Relaxed structures from a DFT study of interstitial H near the interface of pseudomorphic Si0.5Ge0.5 on Si(001)

They can include metastable forms and reference structures, such as a clean host or a free molecule. Learned potentials proposed many of the starting structures, and made any amorphous part.

A periodic cell (Ge60HSi180, charge -1), relaxed in r2SCAN:
241
Lattice="12.174 0 0 0 12.174 0 0 0 33.1968" pbc="T T T"
Ge 7.909 0.597 0.7
Si 11.589 1.821 0.685
Si 3.044 3.025 0.741
Si 6.673 4.267 0.681
Ge 10.344 5.473 0.676
Ge 1.832 6.673 0.727
Si 5.463 7.967 0.699
Ge 9.116 9.165 0.711
Ge 0.626 10.313 0.71
Si 4.268 11.574 0.736
Ge 0.025 0.021 2.117
Si 3.653 1.208 2.118
Ge 7.25 2.453 2.115
Ge 10.995 3.629 2.106
Si 2.414 4.817 2.118
Ge 6.074 6.11 2.06
Ge 9.786 7.318 2.135
Si 1.228 8.498 2.131
Si 4.892 9.764 2.104
Si 8.48 10.963 2.133
Si 1.864 0.611 3.515
Si 5.446 1.789 3.52
Ge 9.127 3.039 3.524
Si 0.627 4.256 3.523
Ge 4.231 5.474 3.503
Ge 7.901 6.727 3.529
Si 11.636 7.878 3.521
Ge 3.057 9.148 3.513
Si 6.684 10.361 3.515
Ge 10.32 11.555 3.511
Ge 1.223 2.423 4.941
Ge 4.863 3.615 4.943
Si 0.024 6.062 4.889
Si 3.649 7.303 4.902
Si 7.29 8.559 4.895
Ge 10.994 9.698 4.907
Si 2.468 11.001 4.906
Si 6.082 12.169 4.901
Ge 9.726 1.208 4.991
Ge 8.497 4.869 4.963
Si 7.853 0.61 6.325
Si 6.688 4.212 6.35
Ge 10.395 5.472 6.344
Ge 1.847 6.654 6.308
Ge 5.48 7.896 6.284
Ge 9.125 9.084 6.32
Ge 0.648 10.414 6.331
Si 4.27 11.591 6.276
Si 11.577 1.811 6.371
Si 3.036 3.047 6.358
Ge 3.661 1.209 7.736
Si 7.267 2.407 7.712
Si 10.994 3.62 7.72
Si 2.463 4.838 7.734
Ge 6.086 6.043 7.745
Ge 1.208 8.516 7.728
Ge 4.861 9.768 7.689
Ge 8.554 10.981 7.718
Si 0.011 0.033 7.777
Si 9.724 7.272 7.751
Si 1.825 0.612 9.149
Si 5.489 1.855 9.137
Ge 9.134 3.007 9.072
Ge 0.633 4.23 9.149
Si 4.248 5.425 9.133
Si 7.926 6.682 9.113
Ge 6.705 10.357 9.142
Si 10.387 11.539 9.132
Ge 11.534 7.891 9.17
Ge 3.047 9.138 9.162
Ge 9.745 1.173 10.54
Si 4.84 3.628 10.525
Ge 8.52 4.86 10.507
Ge 7.319 8.483 10.55
Si 10.924 9.741 10.539
Si 2.421 10.985 10.512
Ge 6.114 0.051 10.562
Si 1.272 2.408 10.562
Si 0.04 6.066 10.555
Ge 3.661 7.24 10.558
Si 3.059 3.038 11.948
Ge 6.673 4.208 11.941
Ge 10.376 5.482 11.934
Si 5.491 7.853 11.936
Si 9.132 9.168 11.939
Ge 0.61 10.344 11.903
Ge 4.223 11.593 11.936
Si 7.943 0.605 11.991
Ge 11.613 1.796 11.956
Si 1.829 6.623 11.955
Si 3.657 1.249 13.341
Ge 1.227 8.472 13.32
Ge 4.879 9.692 13.294
Si 8.568 10.964 13.336
Si 0.02 12.13 13.344
Si 7.341 2.409 13.36
Ge 10.964 3.643 13.396
Si 2.44 4.835 13.353
Ge 6.062 6.062 13.397
Ge 9.697 7.33 13.354
Ge 1.839 0.607 14.729
Si 0.641 4.263 14.749
Ge 6.73 10.325 14.716
Si 10.398 11.52 14.703
Ge 5.493 1.83 14.761
Si 9.102 3.051 14.761
Si 4.22 5.442 14.784
Si 7.911 6.646 14.777
Ge 11.554 7.933 14.786
Ge 3.068 9.069 14.775
Ge 9.803 1.19 16.077
Si 6.053 12.116 16.114
Ge 1.224 2.457 16.181
Si 4.866 3.66 16.169
Si 8.527 4.848 16.155
Ge 0.019 6.057 16.182
Si 3.658 7.246 16.186
Ge 7.321 8.473 16.176
Si 10.956 9.77 16.171
Ge 2.454 10.944 16.189
Si 8.012 0.268 17.294
Si 6.67 4.347 17.518
Si 10.334 5.438 17.547
Si 11.563 1.818 17.573
Si 3.075 3.064 17.566
Si 1.85 6.696 17.576
Si 5.448 7.918 17.555
Si 9.174 9.091 17.55
Si 0.591 10.346 17.558
Si 4.293 11.578 17.572
H 7.614 1.522 18.227
Si 3.662 1.233 18.916
Si 10.947 3.641 18.921
Si 2.442 4.875 18.936
Si 6.078 6.124 18.928
Si 9.76 7.272 18.914
Si 1.216 8.525 18.915
Si 4.862 9.747 18.919
Si 8.548 10.876 18.928
Si 0.005 12.172 18.922
Si 7.181 2.784 19.171
Si 1.832 0.621 20.278
Si 9.156 3.101 20.349
Si 0.602 4.266 20.28
Si 4.263 5.49 20.297
Si 7.917 6.713 20.28
Si 11.571 7.907 20.281
Si 3.036 9.147 20.28
Si 6.691 10.351 20.279
Si 10.347 11.579 20.279
Si 5.419 1.859 20.352
Si 6.091 0.006 21.642
Si 9.728 1.22 21.647
Si 1.21 2.444 21.645
Si 3.647 7.321 21.645
Si 7.309 8.533 21.643
Si 10.953 9.745 21.635
Si 2.434 10.97 21.643
Si 4.841 3.685 21.691
Si 8.528 4.917 21.678
Si 0.002 6.09 21.651
Si 7.907 0.619 23.011
Si 11.558 1.838 23.005
Si 3.013 3.068 23.034
Si 6.695 4.279 23.017
Si 10.357 5.51 23.034
Si 1.824 6.709 23.01
Si 5.478 7.924 23.003
Si 9.133 9.145 23.006
Si 0.604 10.362 23.001
Si 4.26 11.579 23.004
Si 12.167 0.012 24.365
Si 3.646 1.23 24.366
Si 7.301 2.448 24.373
Si 10.953 3.665 24.372
Si 2.415 4.891 24.386
Si 6.083 6.103 24.375
Si 9.742 7.332 24.386
Si 1.211 8.537 24.363
Si 4.868 9.751 24.363
Si 8.52 10.967 24.369
Si 1.821 0.622 25.723
Si 5.473 1.837 25.725
Si 9.128 3.053 25.732
Si 0.595 4.28 25.741
Si 4.255 5.49 25.73
Si 7.912 6.709 25.733
Si 11.566 7.937 25.739
Si 3.041 9.144 25.719
Si 6.693 10.356 25.726
Si 10.344 11.579 25.73
Si 6.083 0.009 27.082
Si 9.738 1.228 27.092
Si 1.215 2.449 27.088
Si 4.868 3.661 27.087
Si 8.518 4.878 27.089
Si 12.163 6.105 27.099
Si 3.643 7.317 27.084
Si 7.301 8.532 27.089
Si 10.954 9.758 27.098
Si 2.432 10.969 27.082
Si 7.907 0.616 28.445
Si 11.568 1.837 28.45
Si 3.043 3.054 28.448
Si 6.694 4.264 28.449
Si 5.471 7.916 28.442
Si 0.612 10.366 28.449
Si 4.257 11.574 28.443
Si 10.341 5.489 28.455
Si 1.822 6.71 28.452
Si 9.125 9.143 28.452
Si 0.012 0.014 29.81
Si 3.65 1.224 29.804
Si 7.297 2.435 29.813
Si 10.958 3.659 29.81
Si 2.437 4.881 29.806
Si 6.077 6.089 29.805
Si 9.725 7.312 29.811
Si 1.216 8.54 29.807
Si 4.865 9.742 29.796
Si 8.516 10.97 29.811
Si 1.837 0.613 31.179
Si 5.466 1.832 31.174
Si 9.13 3.042 31.165
Si 0.619 4.26 31.164
Si 4.259 5.484 31.178
Si 7.895 6.702 31.168
Si 11.559 7.924 31.154
Si 3.048 9.139 31.165
Si 6.683 10.354 31.16
Si 10.355 11.579 31.157
Si 9.766 1.225 32.526
Si 1.236 2.44 32.541
Si 4.846 3.651 32.544
Si 8.484 4.859 32.511
Si 0.006 6.095 32.495
Si 3.667 7.323 32.53
Si 7.276 8.528 32.521
Si 10.954 9.751 32.505
Si 2.472 10.963 32.537
Si 6.056 12.168 32.522

A periodic cell (Ge60HSi180, net moment 1 μB), relaxed in r2SCAN:
241
Lattice="12.174 0 0 0 12.174 0 0 0 33.1968" pbc="T T T"
Ge 7.91 0.596 0.701
Si 11.59 1.819 0.686
Si 3.045 3.024 0.741
Si 6.675 4.266 0.683
Ge 10.345 5.472 0.678
Ge 1.834 6.672 0.726
Si 5.465 7.965 0.699
Ge 9.117 9.163 0.712
Ge 0.628 10.312 0.71
Si 4.268 11.573 0.736
Ge 0.023 0.021 2.12
Si 3.652 1.208 2.12
Ge 7.25 2.453 2.117
Ge 10.995 3.628 2.108
Si 2.413 4.818 2.12
Ge 6.074 6.109 2.062
Ge 9.783 7.317 2.138
Si 1.226 8.498 2.132
Si 4.891 9.762 2.105
Si 8.479 10.962 2.134
Si 1.861 0.615 3.52
Si 5.443 1.792 3.524
Ge 9.125 3.043 3.527
Si 0.624 4.259 3.526
Ge 4.228 5.477 3.506
Ge 7.897 6.73 3.533
Si 11.633 7.881 3.524
Ge 3.054 9.149 3.515
Si 6.68 10.363 3.517
Ge 10.316 11.558 3.514
Ge 1.22 2.428 4.946
Ge 4.859 3.619 4.946
Si 0.019 6.066 4.893
Si 3.643 7.306 4.906
Si 7.282 8.564 4.901
Ge 10.989 9.702 4.91
Si 2.462 11.004 4.908
Si 6.077 12.172 4.904
Ge 9.72 1.212 4.994
Ge 8.493 4.873 4.967
Si 7.846 0.617 6.329
Ge 10.389 5.479 6.349
Ge 1.839 6.661 6.314
Ge 5.469 7.905 6.292
Ge 9.117 9.092 6.324
Ge 0.641 10.42 6.334
Si 4.261 11.597 6.28
Si 11.571 1.816 6.375
Si 3.032 3.056 6.365
Si 6.682 4.22 6.354
Ge 3.651 1.215 7.742
Si 7.258 2.414 7.717
Si 10.985 3.627 7.724
Si 2.457 4.85 7.746
Ge 1.199 8.526 7.734
Ge 4.846 9.778 7.701
Ge 8.544 10.989 7.723
Si 0.002 0.039 7.783
Ge 6.078 6.052 7.75
Si 9.715 7.281 7.756
Si 5.478 1.863 9.142
Ge 9.123 3.016 9.075
Si 4.241 5.444 9.145
Si 7.915 6.695 9.12
Ge 6.694 10.369 9.147
Si 10.375 11.55 9.138
Si 1.814 0.621 9.157
Ge 0.622 4.239 9.153
Ge 11.523 7.906 9.175
Ge 3.028 9.154 9.177
Ge 9.731 1.183 10.547
Si 4.825 3.64 10.528
Ge 8.509 4.871 10.51
Si 10.911 9.755 10.549
Si 2.396 11 10.534
Ge 6.101 0.062 10.571
Si 1.256 2.416 10.567
Si 0.032 6.08 10.552
Ge 3.657 7.263 10.573
Ge 7.308 8.498 10.56
Ge 6.659 4.219 11.94
Ge 10.368 5.495 11.931
Ge 0.578 10.368 11.933
Ge 4.209 11.603 11.946
Si 7.928 0.619 12.001
Ge 11.596 1.803 11.966
Si 3.043 3.049 11.95
Si 1.819 6.635 11.956
Si 5.484 7.885 11.961
Si 9.119 9.184 11.951
Si 3.635 1.259 13.344
Ge 1.218 8.482 13.324
Ge 4.88 9.727 13.334
Si 8.554 10.981 13.349
Si 7.326 2.427 13.364
Ge 10.957 3.662 13.393
Si 2.429 4.847 13.357
Ge 6.052 6.074 13.395
Ge 9.692 7.341 13.352
Si 12.145 12.151 13.388
Ge 1.819 0.614 14.738
Ge 5.47 1.839 14.758
Si 9.098 3.075 14.754
Si 0.631 4.269 14.754
Si 4.21 5.453 14.782
Si 7.903 6.659 14.768
Ge 11.546 7.945 14.784
Ge 3.054 9.079 14.785
Ge 6.728 10.381 14.759
Si 10.34 11.556 14.762
Ge 9.702 1.236 16.143
Si 6.056 0.008 16.174
Ge 1.206 2.459 16.189
Si 4.856 3.672 16.167
Si 8.511 4.867 16.153
Ge 0.007 6.068 16.18
Si 3.645 7.25 16.186
Ge 7.292 8.479 16.168
Si 10.93 9.767 16.18
Ge 2.423 10.947 16.197
Si 7.847 0.645 17.533
Si 6.685 4.279 17.524
Si 10.322 5.445 17.546
Si 9.142 9.075 17.539
Si 11.539 1.818 17.573
Si 3.07 3.054 17.562
Si 1.84 6.693 17.574
Si 5.444 7.892 17.555
Si 0.563 10.349 17.573
Si 4.273 11.57 17.565
H 9.919 11.401 17.915
Si 8.63 10.996 18.833
Si 12.171 0.006 18.944
Si 3.669 1.226 18.92
Si 7.287 2.462 18.909
Si 10.947 3.644 18.924
Si 2.444 4.868 18.93
Si 6.087 6.086 18.916
Si 9.749 7.275 18.916
Si 1.22 8.526 18.916
Si 4.882 9.738 18.909
Si 1.841 0.619 20.276
Si 5.483 1.839 20.284
Si 9.121 3.043 20.28
Si 0.608 4.259 20.277
Si 4.269 5.477 20.287
Si 7.917 6.691 20.276
Si 11.573 7.904 20.279
Si 3.05 9.14 20.277
Si 6.718 10.347 20.264
Si 10.373 11.578 20.343
Si 6.104 0.001 21.625
Si 1.222 2.437 21.64
Si 8.522 4.869 21.643
Si 0.007 6.084 21.643
Si 3.659 7.311 21.637
Si 7.32 8.525 21.631
Si 2.443 10.964 21.638
Si 9.733 1.233 21.666
Si 4.873 3.656 21.653
Si 10.965 9.724 21.657
Si 7.911 0.609 23.012
Si 11.573 1.834 23.008
Si 3.045 3.048 23.005
Si 6.701 4.263 23.009
Si 10.352 5.477 23.002
Si 1.834 6.697 23
Si 5.487 7.92 22.994
Si 9.136 9.124 23.009
Si 0.621 10.348 23.004
Si 4.274 11.567 22.992
Si 0.003 0.001 24.362
Si 3.661 1.219 24.356
Si 7.307 2.436 24.369
Si 10.964 3.658 24.369
Si 2.441 4.874 24.365
Si 6.094 6.093 24.362
Si 9.745 7.3 24.368
Si 1.227 8.522 24.364
Si 4.879 9.742 24.357
Si 8.527 10.955 24.366
Si 1.833 0.612 25.717
Si 5.481 1.827 25.724
Si 9.137 3.042 25.726
Si 0.615 4.269 25.727
Si 4.268 5.481 25.722
Si 7.919 6.693 25.728
Si 11.572 7.915 25.725
Si 3.053 9.132 25.719
Si 6.7 10.346 25.724
Si 10.352 11.566 25.725
Si 6.09 -0.001 27.081
Si 9.745 1.217 27.088
Si 1.225 2.44 27.081
Si 4.875 3.653 27.084
Si 8.526 4.865 27.088
Si 0.005 6.093 27.09
Si 3.656 7.306 27.081
Si 7.309 8.52 27.085
Si 10.96 9.741 27.087
Si 2.441 10.96 27.077
Si 7.913 0.608 28.444
Si 11.576 1.828 28.444
Si 3.05 3.048 28.444
Si 6.7 4.255 28.449
Si 10.352 5.478 28.448
Si 1.832 6.703 28.447
Si 5.481 7.907 28.44
Si 9.131 9.132 28.447
Si 0.618 10.354 28.439
Si 4.264 11.566 28.44
Si 0.016 0.004 29.804
Si 3.655 1.218 29.802
Si 7.303 2.427 29.812
Si 10.965 3.651 29.807
Si 2.443 4.875 29.805
Si 6.084 6.081 29.804
Si 9.734 7.303 29.806
Si 1.223 8.533 29.804
Si 4.871 9.735 29.793
Si 8.522 10.96 29.808
Si 1.841 0.607 31.176
Si 5.469 1.827 31.173
Si 9.135 3.036 31.163
Si 0.623 4.255 31.163
Si 4.263 5.48 31.177
Si 7.902 6.695 31.166
Si 11.565 7.919 31.153
Si 3.053 9.134 31.165
Si 6.688 10.348 31.159
Si 10.359 11.573 31.155
Si 9.769 1.22 32.526
Si 1.238 2.435 32.539
Si 4.849 3.647 32.545
Si 8.489 4.854 32.512
Si 0.008 6.091 32.495
Si 3.67 7.318 32.529
Si 7.28 8.523 32.52
Si 10.958 9.746 32.505
Si 2.474 10.958 32.536
Si 6.058 12.164 32.522

A periodic cell (Ge60HSi180, net moment 1 μB), relaxed in r2SCAN:
241
Lattice="12.174 0 0 0 12.174 0 0 0 33.1968" pbc="T T T"
Ge 7.91 0.597 0.701
Si 11.59 1.82 0.686
Si 3.045 3.025 0.741
Si 6.674 4.267 0.682
Ge 10.345 5.473 0.677
Ge 1.834 6.672 0.726
Si 5.465 7.966 0.699
Ge 9.117 9.164 0.712
Ge 0.627 10.312 0.71
Si 4.268 11.574 0.736
Ge 0.025 0.021 2.118
Si 3.653 1.208 2.119
Ge 7.251 2.453 2.115
Ge 10.996 3.629 2.106
Si 2.415 4.818 2.119
Ge 6.075 6.11 2.06
Ge 9.786 7.317 2.135
Si 1.228 8.498 2.131
Si 4.893 9.763 2.104
Si 8.481 10.962 2.133
Si 1.863 0.611 3.517
Si 5.447 1.789 3.521
Ge 9.128 3.039 3.524
Si 0.627 4.256 3.523
Ge 4.231 5.473 3.503
Ge 7.902 6.726 3.529
Si 11.636 7.878 3.522
Ge 3.058 9.147 3.513
Si 6.684 10.36 3.515
Ge 10.319 11.555 3.512
Ge 1.223 2.423 4.941
Ge 4.864 3.616 4.942
Si 0.025 6.062 4.889
Si 3.649 7.302 4.901
Si 7.29 8.559 4.896
Ge 10.994 9.698 4.907
Si 2.467 11 4.906
Si 6.082 12.169 4.902
Ge 9.725 1.209 4.991
Ge 8.498 4.869 4.963
Si 7.852 0.61 6.326
Si 6.688 4.213 6.349
Ge 10.396 5.471 6.344
Ge 1.847 6.654 6.308
Ge 5.479 7.896 6.284
Ge 9.124 9.085 6.32
Ge 0.647 10.413 6.331
Si 4.268 11.591 6.276
Si 11.577 1.81 6.371
Si 3.037 3.047 6.357
Ge 3.66 1.209 7.738
Si 7.266 2.408 7.713
Si 10.993 3.62 7.721
Si 2.463 4.839 7.736
Ge 6.085 6.043 7.745
Ge 1.208 8.516 7.729
Ge 4.859 9.768 7.689
Ge 8.553 10.981 7.718
Si 0.01 0.032 7.777
Si 9.724 7.272 7.75
Si 5.488 1.854 9.138
Ge 9.132 3.007 9.072
Ge 0.633 4.231 9.149
Si 4.247 5.426 9.133
Si 7.926 6.682 9.112
Ge 6.704 10.357 9.14
Si 10.386 11.54 9.132
Si 1.824 0.613 9.15
Ge 11.533 7.892 9.17
Ge 3.046 9.139 9.162
Ge 9.744 1.174 10.54
Si 4.838 3.629 10.525
Ge 8.519 4.861 10.507
Ge 7.318 8.484 10.549
Si 10.923 9.742 10.539
Si 2.419 10.986 10.513
Ge 6.113 0.05 10.563
Si 1.271 2.409 10.562
Si 0.039 6.067 10.554
Ge 3.66 7.241 10.557
Si 3.058 3.038 11.949
Ge 6.672 4.209 11.941
Ge 10.375 5.481 11.934
Si 5.49 7.853 11.935
Si 9.131 9.168 11.939
Ge 0.607 10.345 11.904
Ge 4.221 11.593 11.937
Si 7.941 0.605 11.991
Ge 11.61 1.796 11.957
Si 1.828 6.624 11.954
Si 3.656 1.249 13.343
Ge 1.225 8.473 13.322
Ge 4.877 9.69 13.293
Si 8.567 10.964 13.334
Si 0.017 12.132 13.346
Si 7.339 2.41 13.358
Ge 10.963 3.645 13.398
Si 2.44 4.837 13.354
Ge 6.062 6.063 13.396
Ge 9.696 7.33 13.352
Ge 1.836 0.608 14.731
Si 0.64 4.264 14.749
Ge 6.727 10.325 14.711
Si 10.396 11.521 14.704
Ge 5.493 1.829 14.761
Si 9.099 3.051 14.762
Si 4.219 5.445 14.783
Si 7.911 6.647 14.775
Ge 11.551 7.932 14.785
Ge 3.067 9.069 14.775
Ge 9.796 1.189 16.081
Si 6.051 12.114 16.113
Ge 1.221 2.458 16.182
Si 4.864 3.662 16.17
Si 8.526 4.851 16.157
Ge 0.018 6.059 16.181
Si 3.657 7.248 16.185
Ge 7.319 8.477 16.176
Si 10.956 9.77 16.171
Ge 2.451 10.945 16.188
Si 8.004 0.263 17.301
Si 6.667 4.352 17.518
Si 10.333 5.437 17.548
Si 11.56 1.817 17.572
Si 3.072 3.065 17.565
Si 1.849 6.697 17.574
Si 5.447 7.923 17.555
Si 9.175 9.088 17.55
Si 0.589 10.346 17.558
Si 4.29 11.579 17.57
H 7.608 1.518 18.233
Si 3.663 1.235 18.915
Si 10.947 3.64 18.921
Si 2.442 4.876 18.935
Si 6.075 6.129 18.927
Si 9.761 7.269 18.912
Si 1.215 8.525 18.916
Si 4.862 9.749 18.918
Si 8.548 10.872 18.926
Si 0.004 12.172 18.921
Si 7.185 2.792 19.165
Si 1.832 0.621 20.276
Si 5.421 1.862 20.349
Si 9.156 3.102 20.349
Si 0.603 4.266 20.28
Si 4.262 5.491 20.297
Si 7.918 6.712 20.278
Si 11.57 7.907 20.28
Si 3.036 9.147 20.28
Si 6.691 10.35 20.278
Si 10.347 11.578 20.278
Si 6.093 0.008 21.641
Si 9.727 1.221 21.648
Si 1.211 2.444 21.643
Si 0.003 6.092 21.65
Si 3.649 7.322 21.645
Si 7.309 8.533 21.645
Si 10.954 9.744 21.635
Si 2.434 10.971 21.642
Si 4.84 3.686 21.692
Si 8.529 4.919 21.683
Si 7.908 0.618 23.012
Si 11.558 1.837 23.003
Si 3.014 3.066 23.033
Si 6.695 4.279 23.019
Si 10.358 5.512 23.034
Si 1.825 6.709 23.009
Si 5.479 7.924 23.003
Si 9.133 9.144 23.006
Si 0.604 10.361 23
Si 4.261 11.579 23.001
Si 12.168 0.012 24.364
Si 3.648 1.23 24.365
Si 7.303 2.448 24.372
Si 10.954 3.665 24.37
Si 2.417 4.891 24.385
Si 6.084 6.103 24.376
Si 9.744 7.332 24.385
Si 1.212 8.537 24.364
Si 4.869 9.752 24.362
Si 8.521 10.967 24.369
Si 1.822 0.621 25.723
Si 5.475 1.836 25.725
Si 9.13 3.052 25.73
Si 0.596 4.279 25.74
Si 4.256 5.489 25.731
Si 7.914 6.709 25.733
Si 11.568 7.937 25.74
Si 3.042 9.143 25.72
Si 6.693 10.356 25.726
Si 10.345 11.578 25.73
Si 6.084 0.009 27.083
Si 9.739 1.228 27.092
Si 1.217 2.448 27.087
Si 4.869 3.66 27.087
Si 8.52 4.877 27.09
Si 12.166 6.104 27.098
Si 3.645 7.317 27.084
Si 7.302 8.532 27.09
Si 10.956 9.758 27.098
Si 2.433 10.969 27.081
Si 7.908 0.616 28.446
Si 11.569 1.836 28.449
Si 3.044 3.053 28.447
Si 6.695 4.263 28.45
Si 5.473 7.916 28.442
Si 0.614 10.365 28.448
Si 4.258 11.574 28.442
Si 10.342 5.488 28.455
Si 1.824 6.709 28.451
Si 9.125 9.142 28.452
Si 0.013 0.013 29.811
Si 3.651 1.224 29.805
Si 7.299 2.435 29.813
Si 10.96 3.659 29.81
Si 2.439 4.881 29.807
Si 6.079 6.089 29.805
Si 9.727 7.312 29.811
Si 1.217 8.539 29.807
Si 4.866 9.742 29.795
Si 8.518 10.969 29.811
Si 1.839 0.612 31.18
Si 5.466 1.832 31.174
Si 9.131 3.041 31.165
Si 0.62 4.259 31.165
Si 4.26 5.484 31.178
Si 7.897 6.701 31.168
Si 11.56 7.923 31.155
Si 3.049 9.139 31.166
Si 6.684 10.353 31.16
Si 10.356 11.578 31.158
Si 9.767 1.224 32.527
Si 1.237 2.439 32.541
Si 4.847 3.651 32.545
Si 8.486 4.858 32.512
Si 0.007 6.095 32.495
Si 3.668 7.322 32.53
Si 7.277 8.527 32.521
Si 10.955 9.75 32.506
Si 2.473 10.962 32.537
Si 6.057 12.168 32.523
